Relaxed structures: YScO3/LaScO3 on BiScO3(001)

Each layer is strained to the substrate's lattice, and an alloy is one ordered cell. In a superlattice, the layers' middles were held while the interfaces relaxed.

A superlattice of the two layers (La11O72Sc24Y13), relaxed in r2SCAN:
120
Lattice="5.697 0 0 0 5.697 0 0 0 47.5647" pbc="T T T"
O 3.959 1.111 0.436
O 4.586 3.959 0.436
O 0.544 0.167 2.026
La 5.648 2.616 2.05
O 2.304 3.016 2.026
La 2.897 5.464 2.05
O 4.016 1.159 3.66
O 4.528 4.007 3.66
Sc 2.85 2.844 4.073
Sc 5.695 5.692 4.073
O 1.173 1.677 4.492
O 1.675 4.525 4.492
La 2.793 0.222 6.105
O 3.398 2.682 6.106
La 0.056 3.071 6.105
O 5.147 5.53 6.106
O 1.171 1.683 7.716
O 1.678 4.532 7.716
Sc 0 0 8.14
Sc 2.849 2.849 8.14
O 4.019 1.165 8.563
O 4.526 4.014 8.563
O 0.551 0.165 10.175
La 5.641 2.625 10.175
O 2.297 3.014 10.175
La 2.905 5.473 10.175
O 4.019 1.165 11.786
O 4.526 4.014 11.786
Sc 0 0 12.21
Sc 2.849 2.849 12.21
O 1.171 1.683 12.633
O 1.678 4.532 12.633
La 2.792 0.224 14.245
O 3.4 2.683 14.245
La 0.056 3.072 14.245
O 5.146 5.532 14.245
O 1.674 4.527 15.848
O 1.171 1.683 15.862
Sc 2.85 2.852 16.279
Sc 0.001 5.692 16.278
O 4.02 1.166 16.698
O 4.526 4.013 16.693
O 0.558 0.157 18.315
La 5.646 2.613 18.289
O 2.303 3.029 18.321
La 2.907 5.482 18.321
O 4.043 1.173 19.89
O 4.582 3.987 19.92
Sc 0.002 0.007 20.358
Sc 2.873 2.864 20.351
O 1.219 1.661 20.78
O 1.751 4.593 20.827
Y 2.764 0.317 22.316
O 3.443 2.539 22.342
La 0.057 3.094 22.326
O 4.987 5.511 22.346
O 1.192 1.687 23.84
O 1.81 4.632 23.827
Sc 2.865 2.844 24.33
Sc 0.025 5.687 24.326
O 4.63 3.936 24.802
O 4.025 1.133 24.855
Y 2.914 5.395 26.239
O 0.744 0.328 26.269
Y 5.631 2.521 26.281
O 2.113 3.193 26.254
O 3.922 1.072 27.717
O 4.594 3.93 27.698
Sc 2.833 2.855 28.193
Sc 0.001 5.692 28.197
O 1.061 1.785 28.673
O 1.752 4.618 28.7
Y 2.805 0.312 30.132
O 3.568 2.515 30.13
Y 0.044 3.162 30.139
O 4.967 5.36 30.134
O 1.081 1.777 31.582
O 1.768 4.625 31.582
Sc 0 0 32.069
Sc 2.849 2.849 32.069
O 3.929 1.072 32.556
O 4.616 3.92 32.556
O 0.726 0.335 34.006
Y 5.65 2.536 34.006
O 2.122 3.184 34.006
Y 2.895 5.384 34.006
O 3.929 1.072 35.456
O 4.616 3.92 35.456
Sc 0 0 35.943
Sc 2.849 2.849 35.943
O 1.081 1.777 36.43
O 1.768 4.625 36.43
Y 2.802 0.313 37.88
O 3.575 2.513 37.88
Y 0.047 3.161 37.88
O 4.971 5.362 37.88
O 1.081 1.777 39.329
O 1.767 4.626 39.329
Sc 0.002 0.001 39.817
Sc 2.847 2.849 39.817
O 3.93 1.073 40.3
O 4.615 3.921 40.3
O 0.73 0.339 41.755
Y 5.647 2.538 41.75
O 2.118 3.188 41.755
Y 2.899 5.386 41.75
O 3.934 1.081 43.192
O 4.611 3.93 43.191
Sc 5.692 0.002 43.691
Sc 2.853 2.851 43.691
O 1.09 1.772 44.195
O 1.758 4.62 44.196
Y 2.783 0.319 45.641
O 3.585 2.518 45.619
Y 0.065 3.168 45.641
O 4.959 5.366 45.619
O 1.13 1.735 47.085
O 1.718 4.583 47.085
Sc 5.679 0.015 47.551
Sc 2.866 2.864 47.551
